Relaxed structures from a DFT study of N on O's site in amorphous InGaZnO4

They can include metastable forms and reference structures, such as a clean host or a free molecule. Learned potentials proposed many of the starting structures, and made any amorphous part.

A periodic cell (Ga24In24NO95Zn24, charge +1), relaxed in r2SCAN:
168
Lattice="12.9229 0 0 0 12.9229 0 0 0 12.9229" pbc="T T T"
O 5.8 0.723 0.093
Ga 11.237 1.966 0.083
O 8.524 8.324 0.091
O 9.726 2.955 0.174
Ga 7.011 5.006 0.246
Ga 12.738 10.783 0.303
O 1.559 4.018 0.643
In 3.8 0.448 0.667
O 8.805 5.484 0.716
O 11.256 9.858 0.747
O 10.908 0.216 0.91
Ga 9.668 7.078 0.961
O 6.485 10.457 1.036
Ga 3.371 4.143 1.149
O 4.707 8.173 1.308
In 6.796 8.398 1.282
O 3.422 11.106 1.286
O 8.094 0.015 1.36
Ga 0.13 0.686 1.667
O 6.901 3.76 1.693
In 12.68 4.44 1.749
O 0.35 11.76 1.702
Zn 6.603 1.142 1.84
O 12.16 2.394 1.776
Ga 1.804 6.876 1.841
O 2.033 0.871 1.912
In 9.17 3.856 2.008
O 3.285 5.827 2.135
Ga 5.152 11.063 2.083
Ga 9.64 12.885 2.266
O 10.435 7.614 2.519
O 5.003 12.846 2.473
Zn 10.908 9.537 2.621
Zn 2.136 11.76 2.57
O 2.2 8.489 2.654
O 3.688 3.266 2.751
O 0.447 6.108 2.841
O 7.264 7.195 2.833
Ga 4.024 8.436 2.961
O 11.021 4.414 3.053
O 10.26 11.44 3.224
O 9.551 1.482 3.379
O 4.803 10.021 3.529
O 12.685 0.745 3.6
Ga 6.695 3.677 3.588
O 6.521 1.817 3.7
In 2.158 2.126 3.654
Zn 3.843 4.997 3.792
Zn 11.086 6.393 3.828
In 11.382 2.352 3.939
O 8.44 4.252 3.92
O 12.259 9.731 4.06
Zn 1.261 9.293 4.166
Zn 5.083 0.586 4.343
O 5.683 4.954 4.347
Ga 6.337 6.694 4.287
O 1.641 11.221 4.291
O 4.628 7.484 4.392
In 12.433 11.849 4.505
O 7.883 9.838 4.705
O 3.252 0.89 4.794
Zn 8.136 1.323 4.806
Zn 1.016 6.163 4.817
Zn 9.145 11.267 4.795
N 1.071 3.362 5.006
Zn 5.95 10.218 5.058
O 2.853 5.557 5.381
O 10.22 7.773 5.406
O 12.103 5.856 5.453
O 1.58 7.954 5.545
O 5.092 12.036 5.634
Zn 9.118 4.021 5.7
Ga 8.496 8.405 5.667
Zn 11.38 9.295 5.711
O 10.854 2.915 5.904
O 7.131 7.182 5.875
Zn 3.46 7.42 5.897
In 2.754 12.181 5.937
O 8.161 12.589 5.887
O 7.719 2.735 6.046
Zn 12.478 4.053 6.02
O 10.855 11.481 5.997
O 1.921 2.948 6.243
O 0.592 12.762 6.366
Ga 2.986 4.412 6.778
Zn 10.804 6.436 6.806
O 5.887 9.867 6.987
O 2.474 10.421 6.956
Zn 6.466 11.972 6.985
Zn 1.232 8.985 7.181
O 4.597 3.734 7.311
O 9.639 4.929 7.385
O 12.307 9.552 7.38
O 8.627 8.809 7.493
In 9.381 12.388 7.616
In 0.971 1.563 7.663
O 4.137 7.767 7.698
Zn 4.107 9.9 7.7
O 2.898 0.629 7.846
Ga 7.637 2.196 7.75
In 6.553 8.082 7.847
In 12.387 11.65 7.755
O 6.257 0.975 7.971
O 12.798 3.536 7.96
O 9.253 1.446 8.23
In 10.834 2.776 8.21
O 2.322 5.366 8.23
In 4.438 1.947 8.36
O 12.032 0.903 8.506
O 11.237 7.179 8.488
Zn 5.77 4.625 8.643
In 10.364 9.118 8.632
O 6.863 6.208 8.739
O 7.597 11.779 8.691
Ga 8.489 5.208 8.813
O 10.565 11.241 8.842
O 7.505 3.612 8.918
Ga 2.966 7.002 8.896
O 1.438 8.055 8.956
Zn 0.808 4.624 9.212
O 4.108 10.886 9.369
Ga 12.685 7.537 9.544
O 0.834 11.732 9.467
In 2.868 12.546 9.817
Ga 6.471 12.906 9.776
O 6.307 8.74 9.945
O 4.715 3.532 10.002
O 4.733 0.767 10.116
O 1.493 1.486 10.072
O 10.329 3.69 10.074
Zn 8.096 10.628 10.204
O 9.051 8.954 10.308
O 12.835 5.933 10.447
O 8.947 5.977 10.421
O 11.906 8.999 10.375
In 12.59 0.431 10.511
O 3.767 6.511 10.473
Ga 5.187 10.058 10.585
Zn 0.39 10.257 10.562
O 7.404 1.215 10.765
O 1.877 4.295 10.913
Ga 3.71 4.719 10.923
In 7.629 7.469 11.012
O 6.396 11.412 11.045
In 8.81 2.658 11.106
O 10.588 1.101 11.309
In 10.778 5.432 11.272
In 5.634 2.243 11.586
O 11.997 11.636 11.689
O 7.09 3.759 11.827
O 4.025 9.285 11.794
O 9.045 11.186 11.934
O 2.873 12.288 11.92
In 1.727 2.43 11.968
In 10.312 9.173 11.966
Ga 0.883 5.447 12.106
Ga 10.332 12.383 12.175
O 1.174 9.921 12.327
O 10.857 7.152 12.449
O 0.082 1.315 12.546
O 6.366 6.697 12.549
In 4.107 7.189 12.519
Ga 2.886 10.525 12.533
O 12.188 4.636 12.642
O 3.65 2.413 12.724
O 4.274 4.995 12.661
Zn 7.235 11.916 12.839
O 1.809 6.841 12.891

A periodic cell (Ga24In24NO95Zn24, charge +1), relaxed in HSE06:
168
Lattice="12.9229 0 0 0 12.9229 0 0 0 12.9229" pbc="T T T"
O 5.77 0.752 0.095
Ga 11.23 1.941 0.104
O 8.517 8.332 0.087
O 9.734 2.95 0.192
Ga 7.017 5.017 0.23
Ga 12.752 10.788 0.29
O 1.542 4.027 0.643
In 3.79 0.46 0.669
O 8.812 5.504 0.692
O 11.282 9.847 0.721
O 10.9 0.2 0.912
Ga 9.675 7.096 0.944
O 6.475 10.44 1.044
Ga 3.348 4.158 1.154
O 8.092 0.015 1.323
O 4.715 8.14 1.303
In 6.796 8.391 1.281
O 3.419 11.104 1.286
Ga 0.137 0.69 1.691
O 6.918 3.801 1.687
In 12.669 4.432 1.739
O 0.373 11.776 1.669
Zn 6.599 1.111 1.836
O 12.162 2.386 1.786
Ga 1.789 6.874 1.837
O 2.035 0.884 1.948
In 9.165 3.901 1.986
O 3.263 5.828 2.144
Ga 5.139 11.049 2.082
Ga 9.622 12.848 2.253
O 10.45 7.613 2.499
O 4.995 12.83 2.467
Zn 10.9 9.552 2.606
Zn 2.134 11.77 2.57
O 3.68 3.281 2.749
O 2.202 8.478 2.653
O 0.436 6.096 2.832
O 7.263 7.216 2.838
O 11.016 4.399 3.029
Ga 4.025 8.414 2.95
O 10.172 11.376 3.18
O 9.538 1.408 3.398
O 4.81 9.993 3.518
O 12.623 0.717 3.599
Ga 6.706 3.672 3.571
O 6.513 1.817 3.685
In 2.196 2.137 3.678
Zn 3.858 5.013 3.795
Zn 11.111 6.386 3.802
In 11.331 2.325 3.916
O 8.458 4.203 3.908
O 12.267 9.774 4.055
Zn 1.261 9.302 4.153
Zn 5.082 0.571 4.338
O 5.705 4.954 4.328
Ga 6.341 6.698 4.286
O 1.659 11.235 4.3
O 4.62 7.46 4.381
In 12.479 11.86 4.564
O 7.875 9.837 4.736
O 3.262 0.89 4.822
Zn 8.122 1.319 4.807
Zn 1.012 6.173 4.822
Zn 9.135 11.27 4.792
N 1.099 3.3 5.052
Zn 5.941 10.205 5.066
O 2.845 5.542 5.39
O 12.101 5.835 5.441
O 10.227 7.795 5.407
O 1.578 7.963 5.539
O 5.097 12.025 5.636
Zn 9.122 3.996 5.706
Ga 8.501 8.405 5.673
Zn 11.385 9.32 5.701
O 10.858 2.901 5.877
O 7.13 7.191 5.87
Zn 3.454 7.409 5.894
In 2.77 12.18 5.95
O 8.16 12.584 5.898
O 7.713 2.728 6.049
Zn 12.48 4.021 5.996
O 10.863 11.504 5.986
O 1.916 2.94 6.279
O 0.602 12.753 6.396
Ga 2.979 4.405 6.789
Zn 10.807 6.437 6.791
O 2.496 10.425 6.949
O 5.883 9.858 7.005
Zn 6.472 11.97 6.988
Zn 1.237 9 7.178
O 4.58 3.724 7.334
O 9.64 4.932 7.384
O 12.315 9.581 7.37
O 8.633 8.794 7.5
In 9.379 12.399 7.607
In 0.973 1.553 7.68
O 4.116 7.763 7.7
Zn 4.107 9.889 7.733
Ga 7.64 2.199 7.752
In 6.568 8.087 7.85
In 12.383 11.658 7.778
O 2.899 0.638 7.875
O 6.26 0.984 7.981
O 12.785 3.521 7.965
O 9.267 1.454 8.2
In 10.84 2.773 8.23
O 2.316 5.363 8.235
In 4.445 1.943 8.368
O 12.045 0.904 8.529
O 11.25 7.209 8.46
Zn 5.767 4.62 8.649
In 10.363 9.12 8.626
O 6.857 6.21 8.71
O 7.606 11.801 8.697
Ga 8.477 5.217 8.796
O 10.551 11.238 8.812
O 7.502 3.622 8.9
Ga 2.955 6.998 8.898
O 1.43 8.049 8.95
Zn 0.796 4.627 9.207
O 4.099 10.88 9.399
Ga 12.679 7.545 9.537
O 0.84 11.745 9.471
In 2.877 12.553 9.832
Ga 6.483 12.918 9.786
O 4.707 3.535 10.022
O 6.322 8.738 9.952
O 4.744 0.77 10.115
O 1.494 1.486 10.097
O 10.317 3.683 10.091
Zn 8.113 10.64 10.197
O 9.063 8.962 10.305
O 12.818 5.939 10.436
O 8.948 5.99 10.399
O 11.907 9.009 10.364
In 12.605 0.441 10.527
O 3.746 6.509 10.478
Ga 5.202 10.057 10.592
Zn 0.399 10.26 10.557
O 7.406 1.238 10.763
O 1.86 4.303 10.92
Ga 3.693 4.719 10.933
In 7.65 7.482 11.018
O 6.41 11.413 11.043
In 8.814 2.66 11.14
O 10.594 1.101 11.323
In 10.77 5.438 11.26
In 5.63 2.248 11.586
O 12.011 11.65 11.684
O 7.093 3.751 11.834
O 4.046 9.29 11.809
O 9.069 11.18 11.927
O 2.894 12.291 11.926
In 1.714 2.447 11.976
In 10.32 9.178 11.954
Ga 0.868 5.464 12.101
Ga 10.347 12.381 12.173
O 1.19 9.936 12.316
O 10.835 7.162 12.415
O 6.373 6.695 12.528
In 4.108 7.19 12.509
Ga 2.899 10.53 12.531
O 0.08 1.331 12.556
O 12.176 4.68 12.649
O 3.624 2.418 12.727
O 4.25 5.007 12.666
Zn 7.252 11.873 12.842
O 1.8 6.842 12.893

A periodic cell (Ga24In24NO95Zn24, net moment 1 μB), relaxed in r2SCAN:
168
Lattice="12.9229 0 0 0 12.9229 0 0 0 12.9229" pbc="T T T"
O 5.799 0.711 0.119
Ga 11.188 1.938 0.066
O 9.686 2.967 0.115
O 8.504 8.352 0.076
Ga 6.973 5.032 0.21
Ga 12.712 10.816 0.285
O 1.584 4.004 0.648
O 8.792 5.532 0.622
In 3.791 0.452 0.684
O 11.246 9.871 0.744
O 10.822 0.175 0.857
Ga 9.66 7.121 0.973
O 6.418 10.433 0.981
Ga 3.367 4.172 1.194
O 4.684 8.125 1.327
In 6.77 8.389 1.257
O 3.401 11.08 1.312
O 8.045 12.821 1.445
Ga 0.143 0.731 1.706
O 12.05 2.34 1.709
O 6.891 3.826 1.681
O 0.347 11.805 1.661
O 2.051 0.895 1.948
Zn 6.594 1.076 1.873
In 9.143 3.918 1.94
Ga 1.754 6.954 1.853
In 12.811 4.359 1.951
Ga 5.136 11.042 2.09
O 3.18 5.832 2.195
Ga 9.639 12.85 2.274
O 4.969 12.819 2.502
O 10.363 7.667 2.552
Zn 10.895 9.562 2.633
Zn 2.108 11.8 2.562
O 2.224 8.539 2.695
O 3.764 3.294 2.775
O 0.342 6.3 2.84
O 7.221 7.183 2.815
O 10.917 4.499 2.932
Ga 4.043 8.408 2.992
O 10.292 11.429 3.256
O 9.545 1.445 3.383
O 4.918 9.953 3.53
O 12.649 0.733 3.602
Ga 6.691 3.677 3.571
O 6.516 1.816 3.694
In 2.219 2.195 3.725
Zn 3.847 5.045 3.833
Zn 11.075 6.324 3.775
In 11.356 2.403 3.879
N 0.508 3.395 3.864
O 8.44 4.214 3.906
O 12.274 9.748 4.094
Zn 1.314 9.375 4.2
Ga 6.337 6.68 4.292
O 1.65 11.289 4.299
Zn 5.095 0.583 4.362
O 5.689 4.943 4.369
O 4.586 7.412 4.421
In 12.408 11.878 4.564
O 8.005 9.794 4.719
Zn 8.145 1.306 4.79
Zn 0.961 6.315 4.767
O 3.297 0.983 4.884
Zn 9.218 11.267 4.87
Zn 6.059 10.203 5.06
O 2.72 5.498 5.375
O 10.301 7.566 5.396
O 12.213 5.645 5.462
O 1.537 8.014 5.59
Ga 8.603 8.322 5.637
O 5.1 12.011 5.62
Zn 9.212 3.966 5.657
Zn 11.603 8.943 5.673
O 7.171 7.173 5.849
O 10.994 2.932 5.893
Zn 12.869 3.836 5.913
Zn 3.399 7.368 5.925
O 8.13 12.583 5.887
O 7.777 2.724 6.04
In 2.753 12.224 5.968
O 10.844 11.75 6.051
O 1.764 3.013 6.391
O 0.637 12.783 6.399
Ga 2.892 4.386 6.838
Zn 10.962 6.21 6.83
O 2.534 10.404 6.904
O 5.938 9.849 6.979
Zn 6.468 12.007 6.974
O 4.561 3.779 7.331
Zn 1.255 9.053 7.275
O 12.303 9.601 7.312
O 9.663 4.841 7.419
O 8.698 8.748 7.453
In 9.391 12.45 7.62
Ga 7.639 2.219 7.747
O 4.12 7.759 7.695
Zn 4.156 9.89 7.674
In 12.35 11.706 7.746
In 1.004 1.588 7.754
In 6.62 8.073 7.827
O 2.938 0.594 7.87
O 6.251 1.007 7.966
O 12.765 3.562 8.062
In 10.834 2.84 8.174
O 9.256 1.491 8.267
O 2.284 5.414 8.271
In 4.425 1.974 8.361
O 11.337 7.198 8.398
O 12.034 0.905 8.521
In 10.405 9.111 8.601
Zn 5.761 4.649 8.652
O 6.901 6.206 8.732
O 7.592 11.805 8.677
O 10.542 11.234 8.839
O 7.483 3.616 8.934
Ga 8.526 5.181 8.856
Ga 2.961 7.023 8.925
O 1.436 8.092 9.025
Zn 0.778 4.65 9.267
O 4.103 10.859 9.357
O 0.84 11.721 9.456
Ga 12.684 7.501 9.594
In 2.881 12.53 9.824
Ga 6.461 12.911 9.772
O 6.32 8.747 9.923
O 4.701 3.545 10.016
O 4.736 0.774 10.117
O 1.52 1.473 10.072
O 10.283 3.728 10.085
Zn 8.097 10.627 10.163
O 9.064 8.959 10.271
O 8.979 6.009 10.434
O 11.898 8.993 10.359
In 12.591 0.431 10.512
O 12.796 5.926 10.528
O 3.776 6.51 10.489
Zn 0.396 10.243 10.545
Ga 5.186 10.049 10.581
O 7.39 1.194 10.792
O 1.865 4.312 10.952
Ga 3.697 4.718 10.957
In 7.644 7.486 11.005
O 6.387 11.409 11.027
In 8.785 2.652 11.066
O 10.57 1.095 11.276
In 10.732 5.374 11.428
In 5.618 2.233 11.602
O 11.969 11.621 11.653
O 7.058 3.766 11.811
O 4.022 9.287 11.8
In 10.308 9.185 11.949
O 9.011 11.175 11.905
O 2.896 12.278 11.93
In 1.721 2.433 11.977
Ga 10.299 12.374 12.123
Ga 0.851 5.435 12.191
O 1.16 9.937 12.328
O 0.07 1.311 12.514
O 6.342 6.726 12.52
In 4.077 7.199 12.518
O 10.853 7.185 12.468
Ga 2.877 10.521 12.548
O 3.654 2.397 12.712
O 4.275 5.004 12.699
O 12.185 4.669 12.794
Zn 7.224 11.894 12.833
O 1.807 6.861 12.909

A periodic cell (Ga24In24NO95Zn24, net moment 1 μB), relaxed in HSE06:
168
Lattice="12.9229 0 0 0 12.9229 0 0 0 12.9229" pbc="T T T"
O 5.781 0.732 0.114
Ga 11.187 1.927 0.076
O 9.679 2.942 0.15
O 8.5 8.352 0.077
Ga 6.99 5.034 0.208
Ga 12.73 10.809 0.27
O 1.572 4.013 0.645
O 8.802 5.537 0.624
In 3.788 0.454 0.668
O 11.271 9.858 0.721
O 10.836 0.165 0.867
Ga 9.667 7.126 0.962
O 6.421 10.422 1.001
Ga 3.347 4.195 1.195
O 4.692 8.104 1.32
In 6.77 8.383 1.259
O 3.403 11.076 1.305
O 8.056 12.837 1.418
O 0.363 11.806 1.633
Ga 0.134 0.719 1.714
O 12.056 2.329 1.71
O 6.911 3.85 1.685
O 2.049 0.891 1.94
Zn 6.592 1.062 1.865
In 9.151 3.938 1.94
In 12.807 4.345 1.945
Ga 1.748 6.949 1.855
Ga 5.126 11.033 2.09
O 3.175 5.838 2.203
Ga 9.637 12.841 2.27
O 10.385 7.662 2.533
O 4.963 12.811 2.488
Zn 10.898 9.572 2.619
Zn 2.107 11.802 2.554
O 2.228 8.529 2.694
O 3.749 3.306 2.764
O 0.349 6.277 2.841
O 7.221 7.21 2.826
O 10.927 4.483 2.928
Ga 4.045 8.392 2.981
O 10.242 11.4 3.23
O 9.558 1.411 3.4
O 4.916 9.937 3.522
O 12.62 0.712 3.596
Ga 6.707 3.673 3.566
O 6.512 1.816 3.685
In 2.234 2.186 3.692
N 0.521 3.367 3.84
Zn 3.859 5.049 3.836
Zn 11.102 6.322 3.76
In 11.35 2.39 3.873
O 8.459 4.18 3.904
O 12.277 9.78 4.096
Zn 1.313 9.381 4.189
Zn 5.08 0.578 4.35
Ga 6.339 6.685 4.293
O 1.657 11.3 4.3
O 5.707 4.944 4.35
O 4.582 7.397 4.411
In 12.438 11.888 4.605
O 8 9.801 4.748
Zn 8.141 1.311 4.789
Zn 0.962 6.311 4.781
O 3.281 0.982 4.879
Zn 9.215 11.275 4.863
Zn 6.048 10.198 5.067
O 2.72 5.482 5.383
O 10.304 7.589 5.396
O 12.212 5.643 5.466
O 1.537 8.02 5.583
Ga 8.603 8.326 5.642
O 5.102 12.013 5.619
Zn 9.219 3.943 5.67
Zn 11.6 8.973 5.672
O 7.168 7.187 5.845
O 10.998 2.918 5.883
Zn 12.839 3.822 5.928
Zn 3.396 7.359 5.919
O 8.139 12.586 5.895
O 7.773 2.72 6.045
O 10.853 11.756 6.049
In 2.751 12.23 5.973
O 1.725 3.014 6.425
O 0.637 12.775 6.419
Ga 2.868 4.374 6.847
Zn 10.951 6.224 6.826
O 2.547 10.419 6.9
O 5.934 9.843 6.992
Zn 6.473 12.019 6.972
O 4.528 3.758 7.343
Zn 1.262 9.067 7.267
O 12.31 9.622 7.313
O 9.668 4.839 7.433
O 8.705 8.732 7.461
In 9.393 12.458 7.61
O 4.09 7.762 7.696
Zn 4.152 9.884 7.694
In 0.998 1.58 7.774
Ga 7.639 2.219 7.751
In 6.639 8.085 7.831
In 12.345 11.71 7.763
O 2.935 0.602 7.882
O 6.25 1.013 7.971
O 12.74 3.546 8.098
O 9.265 1.496 8.24
In 10.824 2.845 8.206
O 2.275 5.413 8.275
In 4.428 1.964 8.368
O 11.341 7.221 8.389
O 12.04 0.896 8.541
Zn 5.747 4.641 8.637
In 10.402 9.114 8.603
O 6.884 6.205 8.687
O 7.602 11.826 8.681
Ga 8.498 5.192 8.84
O 10.526 11.229 8.815
O 7.471 3.626 8.913
Ga 2.947 7.022 8.927
O 1.427 8.092 9.021
Zn 0.769 4.654 9.27
O 4.102 10.854 9.379
O 0.845 11.729 9.458
Ga 12.678 7.513 9.59
In 2.887 12.53 9.826
Ga 6.471 12.918 9.78
O 6.331 8.734 9.932
O 4.69 3.547 10.026
O 4.743 0.771 10.111
O 1.522 1.468 10.081
O 10.271 3.714 10.123
Zn 8.125 10.65 10.164
O 9.072 8.968 10.276
O 8.967 6.015 10.416
O 11.897 9.003 10.356
In 12.602 0.438 10.522
O 12.786 5.939 10.523
O 3.754 6.509 10.493
Zn 0.405 10.243 10.539
Ga 5.205 10.045 10.582
O 7.386 1.222 10.78
O 1.85 4.316 10.96
Ga 3.682 4.719 10.96
In 7.662 7.498 11.02
O 6.405 11.406 11.026
In 8.783 2.654 11.117
O 10.57 1.091 11.294
In 10.735 5.387 11.402
In 5.61 2.237 11.595
O 11.988 11.633 11.652
O 7.055 3.756 11.825
O 4.046 9.286 11.807
In 10.314 9.186 11.944
O 9.039 11.173 11.909
O 2.918 12.271 11.924
In 1.715 2.442 11.974
Ga 10.322 12.371 12.134
Ga 0.84 5.444 12.193
O 1.179 9.943 12.314
O 10.828 7.188 12.439
O 0.067 1.333 12.502
O 6.354 6.718 12.514
In 4.082 7.197 12.51
Ga 2.894 10.519 12.541
O 3.636 2.391 12.697
O 4.253 5.014 12.697
O 12.172 4.699 12.798
Zn 7.242 11.862 12.842
O 1.803 6.857 12.916

A periodic cell (Ga24In24NO95Zn24, charge -1), relaxed in r2SCAN:
168
Lattice="12.9229 0 0 0 12.9229 0 0 0 12.9229" pbc="T T T"
O 5.78 0.731 0.1
O 9.682 2.926 0.101
O 8.571 8.294 0.066
Ga 12.756 10.713 0.12
Ga 7.025 4.98 0.22
In 3.786 0.451 0.717
O 1.495 4.005 0.661
O 8.776 5.493 0.722
O 11.344 9.738 0.687
O 10.955 0.162 0.935
Ga 9.723 7.04 0.946
O 6.483 10.439 1.021
Ga 3.325 4.129 1.168
In 6.845 8.378 1.278
O 3.436 11.059 1.303
O 8.09 0.02 1.384
O 4.756 8.06 1.366
Ga 12.878 0.584 1.538
O 0.404 11.682 1.502
O 6.891 3.721 1.65
O 12.125 2.379 1.674
Zn 6.61 1.159 1.832
Ga 1.737 6.904 1.814
O 1.983 0.808 1.895
In 9.225 3.833 1.951
Ga 5.16 11.041 2.096
O 3.155 5.779 2.199
Ga 9.674 12.879 2.248
In 0.076 4.249 2.28
O 10.394 7.657 2.514
Zn 2.061 11.739 2.504
O 4.992 12.826 2.495
O 2.216 8.509 2.624
Zn 10.913 9.554 2.573
O 3.633 3.221 2.753
O 10.985 4.532 2.879
O 0.379 6.275 2.888
O 7.249 7.245 2.899
Ga 4.025 8.396 2.983
O 10.176 11.352 3.166
O 12.545 0.541 3.447
O 9.58 1.458 3.386
Ga 6.71 3.678 3.542
O 4.855 9.958 3.525
In 2.08 2.051 3.642
O 6.502 1.821 3.693
Zn 11.124 6.365 3.735
Zn 3.777 4.925 3.843
In 11.46 2.293 3.899
O 8.45 4.217 3.868
O 12.283 9.716 4.053
N 0.502 3.304 4.184
Zn 1.292 9.287 4.163
Zn 5.031 0.639 4.337
O 5.655 4.94 4.271
Ga 6.29 6.681 4.304
O 1.684 11.221 4.268
O 4.551 7.416 4.432
In 12.463 11.8 4.553
O 7.875 9.795 4.724
Zn 9.113 11.24 4.75
Zn 8.155 1.332 4.77
Zn 0.98 6.215 4.837
O 3.234 1.024 4.941
Zn 5.963 10.2 5.075
O 12.112 5.777 5.431
O 10.226 7.74 5.393
O 2.746 5.391 5.452
Zn 9.173 3.992 5.637
O 1.578 7.942 5.568
O 5.072 12.027 5.574
Ga 8.5 8.35 5.656
Zn 11.359 9.266 5.681
O 8.123 12.57 5.83
O 10.884 2.889 5.882
Zn 12.668 3.937 5.888
O 7.093 7.167 5.893
In 2.785 12.156 5.941
O 7.748 2.733 6.018
Zn 3.416 7.342 5.957
O 10.828 11.462 5.977
O 0.59 12.742 6.356
Zn 10.852 6.372 6.766
O 2.526 10.32 6.851
Zn 6.425 12.039 6.946
Ga 3.155 4.518 7.016
O 5.907 9.877 7.004
Zn 1.213 8.998 7.191
O 4.873 3.963 7.326
O 9.621 4.949 7.313
O 12.298 9.556 7.348
O 8.645 8.777 7.481
O 2.484 2.92 7.572
In 9.338 12.367 7.558
Ga 7.616 2.216 7.723
O 4.141 7.772 7.73
Zn 4.13 9.892 7.704
O 2.983 0.328 7.843
In 1.073 1.462 7.782
In 12.346 11.651 7.759
O 6.196 1.028 7.92
O 12.807 3.524 7.851
In 6.585 8.074 7.864
In 10.859 2.73 8.083
O 9.238 1.418 8.176
In 4.314 2.024 8.244
O 2.275 5.607 8.264
O 11.288 7.16 8.441
O 12.061 0.865 8.505
In 10.376 9.085 8.626
O 7.554 11.809 8.659
Zn 5.887 4.678 8.782
O 10.504 11.217 8.802
O 7.561 3.59 8.948
Ga 8.639 5.132 8.865
O 7.004 6.253 8.866
Ga 2.965 7.145 9.004
Zn 0.896 4.529 9.132
O 1.419 8.227 9.116
O 4.022 10.732 9.439
O 0.836 11.637 9.429
Ga 12.672 7.454 9.587
Ga 6.425 0.017 9.728
In 2.909 12.481 9.82
O 10.202 3.737 9.875
O 6.293 8.711 9.943
O 4.716 3.563 10.027
O 4.709 0.811 10.062
O 1.518 1.355 10.055
Zn 8.172 10.742 10.217
O 9.05 9.003 10.309
Zn 0.67 9.978 10.337
O 12.864 5.853 10.45
O 9.051 6.02 10.435
O 11.921 8.964 10.361
In 12.598 0.327 10.509
O 3.766 6.537 10.533
Ga 5.223 10.034 10.618
O 7.388 1.192 10.754
O 1.892 4.214 10.902
Ga 3.695 4.726 10.946
In 8.811 2.626 11.047
In 7.636 7.438 10.953
O 6.385 11.431 11.017
In 10.814 5.343 11.245
O 10.659 1.202 11.282
In 5.618 2.233 11.562
O 11.906 11.603 11.63
O 7.079 3.76 11.779
In 1.763 2.333 11.923
In 10.354 9.12 11.935
O 4.097 9.264 11.872
O 9.035 11.315 11.933
O 2.931 12.277 11.931
Ga 0.823 5.256 12.16
O 1.245 9.874 12.193
Ga 10.347 12.509 12.205
O 12.152 4.164 12.339
O 0.117 1.258 12.49
O 6.382 6.683 12.525
O 10.943 7.045 12.46
In 4.14 7.174 12.55
Ga 2.922 10.518 12.539
O 4.234 5 12.7
O 3.639 2.417 12.75
Ga 11.438 2.387 12.819
Zn 7.25 11.931 12.837
O 1.697 6.748 12.883
